Relaxed structures: Mo(110) on MgTiO3(0001) (ilmenite structure)

The metal film is strained to fit the substrate, and the learned potential PET-MAD placed it. DFT then relaxed the substrate's upper half and the film's two nearest planes, with the rest of the film rigid.

The interface (16 Mg, 52 Mo, 48 O and 16 Ti atoms), relaxed in r2SCAN+rVV10:
132
Lattice="-2.5216 4.3676 0 -15.1299 -8.7353 0 0 0 26.9288" pbc="T T F"
Mg -15.133 -2.914 5.5
Mg -10.089 -2.914 5.5
Mg -7.568 1.453 5.5
Mg -2.524 1.453 5.5
O -14.473 -7.234 5.789
O -16.682 -5.693 5.79
O -11.639 -5.693 5.79
O -14.241 -4.55 5.789
O -9.198 -4.55 5.789
O -11.951 -2.867 5.789
O -6.908 -2.867 5.789
O -9.117 -1.325 5.79
O -4.074 -1.325 5.79
O -6.676 -0.183 5.789
O -1.633 -0.183 5.789
O -4.386 1.501 5.789
Ti -12.61 -4.37 6.62
Ti -10.088 -0.002 6.62
Ti -5.045 -0.002 6.62
Ti -2.523 4.366 6.62
Ti -15.131 -5.825 7.114
Ti -10.088 -5.825 7.114
Ti -7.566 -1.457 7.114
Ti -2.523 -1.457 7.114
O -15.851 -7.343 7.987
O -13.457 -5.69 7.987
O -16.085 -4.442 7.987
O -11.042 -4.442 7.987
O -13.329 -2.975 7.987
O -8.286 -2.975 7.987
O -10.935 -1.322 7.987
O -5.892 -1.322 7.987
O -8.52 -0.074 7.987
O -3.477 -0.074 7.987
O -5.765 1.392 7.987
O -3.37 3.046 7.987
Mg -12.608 -7.279 8.915
Mg -10.087 -2.912 8.915
Mg -5.043 -2.912 8.915
Mg -2.522 1.456 8.915
Mg -15.137 -8.718 9.297
Mg -12.602 -4.347 9.338
Mg -10.082 -0.021 9.323
Mg -5.041 -0.015 9.305
O -14.256 -7.276 10.479
O -9.203 -4.285 10.492
O -14.318 -4.195 10.49
O -6.609 -3.058 10.549
O -9.317 -1.519 10.507
O -4.289 -1.545 10.477
O -6.679 0.031 10.528
O -1.675 0.122 10.478
O -4.106 1.366 10.472
O -1.822 2.903 10.482
O -11.878 -5.789 10.607
O -11.699 -2.969 10.575
Ti -15.184 -5.751 11.245
Ti -5.027 2.894 11.226
Ti -7.536 -1.551 11.318
Ti -10.119 -5.748 11.519
Ti -10.076 -3.006 11.797
Mg -0.072 0.05 11.834
Mg -12.665 -4.293 11.893
Mg -10.039 -0.078 11.909
Mg -5.02 -0.081 11.852
Ti -12.701 -7.192 11.964
Ti -7.482 1.364 11.971
Ti -2.556 1.46 11.955
O -15.942 -7.066 12.593
O -13.757 -5.731 12.617
O -15.979 -4.432 12.596
O -5.971 -1.574 12.639
O -8.222 -0.244 12.649
O -3.244 -0.183 12.582
O -5.704 1.568 12.58
O -3.55 2.926 12.591
O -8.358 -2.853 12.711
O -13.499 -2.745 12.738
O -11.038 -1.514 12.785
O -10.924 -4.424 12.859
Mo -13.95 -5.577 14.736
Mo -16.304 -4.206 14.717
Mo -5.467 -1.641 14.736
Mo -3.25 -0.046 14.704
Mo -5.635 1.36 14.722
Mo -1.047 1.568 14.725
Mo -3.399 2.942 14.705
Mo -9.615 -5.137 14.763
Mo -7.589 -3.285 14.835
Mo -14.196 -2.566 14.808
Mo -9.868 -2.013 14.764
Mo -7.78 -0.269 14.755
Mo -11.884 -3.884 14.854
Mo -16.29 -5.639 16.935
Mo -3.131 -1.556 16.92
Mo -5.468 -0.197 16.947
Mo -0.972 0.088 16.933
Mo -3.314 1.448 16.933
Mo -13.956 -6.994 16.961
Mo -11.826 -5.304 16.97
Mo -14.15 -3.975 16.976
Mo -9.715 -3.586 16.966
Mo -12.021 -2.251 16.969
Mo -7.604 -1.873 16.962
Mo -9.923 -0.55 16.953
Mo -7.793 1.15 16.958
Mo -14.073 -5.442 19.206
Mo -9.612 -5.106 19.206
Mo -16.401 -4.098 19.206
Mo -11.939 -3.762 19.206
Mo -7.478 -3.426 19.206
Mo -14.267 -2.418 19.206
Mo -9.806 -2.082 19.206
Mo -5.344 -1.746 19.206
Mo -7.672 -0.403 19.206
Mo -3.21 -0.067 19.206
Mo -5.538 1.277 19.206
Mo -1.077 1.613 19.206
Mo -3.405 2.957 19.206
Mo -13.976 -6.954 21.428
Mo -16.304 -5.61 21.428
Mo -11.842 -5.274 21.428
Mo -14.17 -3.93 21.428
Mo -9.709 -3.594 21.428
Mo -12.036 -2.25 21.428
Mo -7.575 -1.914 21.428
Mo -3.113 -1.578 21.428
Mo -9.903 -0.571 21.428
Mo -5.441 -0.235 21.428
Mo -0.98 0.101 21.428
Mo -7.769 1.109 21.428
Mo -3.307 1.445 21.428

The substrate's slab alone (16 Mg, 48 O and 16 Ti atoms), relaxed in r2SCAN+rVV10:
80
Lattice="-2.5216 4.3676 0 -15.1299 -8.7353 0 0 0 26.9288" pbc="T T F"
Mg -15.133 -2.914 5.5
Mg -10.089 -2.914 5.5
Mg -7.568 1.453 5.5
Mg -2.524 1.453 5.5
O -14.473 -7.234 5.789
O -16.682 -5.693 5.79
O -11.639 -5.693 5.79
O -14.241 -4.55 5.789
O -9.198 -4.55 5.789
O -11.951 -2.867 5.789
O -6.908 -2.867 5.789
O -9.117 -1.325 5.79
O -4.074 -1.325 5.79
O -6.676 -0.183 5.789
O -1.633 -0.183 5.789
O -4.386 1.501 5.789
Ti -12.61 -4.37 6.62
Ti -10.088 -0.002 6.62
Ti -5.045 -0.002 6.62
Ti -2.523 4.366 6.62
Ti -15.131 -5.825 7.114
Ti -10.088 -5.825 7.114
Ti -7.566 -1.457 7.114
Ti -2.523 -1.457 7.114
O -15.851 -7.343 7.987
O -13.457 -5.69 7.987
O -16.085 -4.442 7.987
O -11.042 -4.442 7.987
O -13.329 -2.975 7.987
O -8.286 -2.975 7.987
O -10.935 -1.322 7.987
O -5.892 -1.322 7.987
O -8.52 -0.074 7.987
O -3.477 -0.074 7.987
O -5.765 1.392 7.987
O -3.37 3.046 7.987
Mg -12.608 -7.279 8.915
Mg -10.087 -2.912 8.915
Mg -5.043 -2.912 8.915
Mg -2.522 1.456 8.915
Mg -12.609 -4.368 9.464
Mg -7.566 -4.368 9.464
Mg -5.044 0 9.464
Mg -0.001 0 9.464
O -14.178 -7.209 10.415
O -11.763 -5.957 10.414
O -14.408 -4.306 10.415
O -9.364 -4.306 10.415
O -11.656 -2.841 10.415
O -6.613 -2.841 10.415
O -9.242 -1.589 10.414
O -4.198 -1.589 10.414
O -6.843 0.061 10.415
O -1.799 0.061 10.415
O -4.091 1.526 10.415
O -1.677 2.779 10.414
Ti -15.131 -5.824 11.287
Ti -10.087 -5.824 11.287
Ti -7.566 -1.456 11.287
Ti -2.523 -1.456 11.287
Ti -12.609 -7.28 11.784
Ti -10.088 -2.912 11.784
Ti -5.044 -2.912 11.784
Ti -2.523 1.455 11.784
O -16.021 -7.099 12.611
O -13.582 -5.958 12.611
O -15.79 -4.416 12.611
O -10.747 -4.416 12.611
O -13.5 -2.732 12.611
O -8.456 -2.732 12.611
O -11.06 -1.59 12.611
O -6.017 -1.59 12.611
O -8.225 -0.048 12.611
O -3.182 -0.048 12.611
O -5.935 1.636 12.611
O -3.495 2.778 12.611
Mg -12.609 -4.368 12.899
Mg -7.566 -4.368 12.899
Mg -5.044 -0.001 12.899
Mg -0.001 -0.001 12.899

The strained film alone (52 Mo atoms), relaxed in r2SCAN+rVV10:
52
Lattice="-2.5216 4.3676 0 -15.1299 -8.7353 0 0 0 26.9288" pbc="T T F"
Mo -13.437 -7.279 15.215
Mo -15.765 -5.936 15.215
Mo -11.303 -5.6 15.215
Mo -13.631 -4.256 15.215
Mo -9.169 -3.92 15.215
Mo -11.497 -2.576 15.215
Mo -7.036 -2.24 15.215
Mo -9.363 -0.896 15.215
Mo -4.902 -0.56 15.215
Mo -0.441 -0.224 15.215
Mo -7.23 0.784 15.215
Mo -2.768 1.12 15.215
Mo -5.096 2.464 15.215
Mo -15.668 -7.446 17.379
Mo -13.534 -5.766 17.379
Mo -15.862 -4.422 17.379
Mo -11.401 -4.086 17.379
Mo -6.939 -3.75 17.379
Mo -13.728 -2.742 17.379
Mo -9.267 -2.406 17.379
Mo -4.806 -2.07 17.379
Mo -11.595 -1.062 17.379
Mo -7.133 -0.726 17.379
Mo -2.672 -0.39 17.379
Mo -5 0.954 17.379
Mo -2.866 2.633 17.379
Mo -13.436 -7.277 19.616
Mo -15.764 -5.933 19.616
Mo -11.302 -5.597 19.616
Mo -13.63 -4.253 19.616
Mo -9.169 -3.917 19.616
Mo -11.496 -2.573 19.616
Mo -7.035 -2.237 19.616
Mo -9.363 -0.893 19.616
Mo -4.901 -0.557 19.616
Mo -0.44 -0.221 19.616
Mo -7.229 0.786 19.616
Mo -2.768 1.122 19.616
Mo -5.095 2.466 19.616
Mo -15.667 -7.445 21.839
Mo -13.533 -5.765 21.839
Mo -15.861 -4.421 21.839
Mo -11.399 -4.085 21.839
Mo -6.938 -3.749 21.839
Mo -13.727 -2.741 21.839
Mo -9.266 -2.405 21.839
Mo -4.804 -2.069 21.839
Mo -11.593 -1.061 21.839
Mo -7.132 -0.725 21.839
Mo -2.67 -0.389 21.839
Mo -4.998 0.954 21.839
Mo -2.864 2.634 21.839
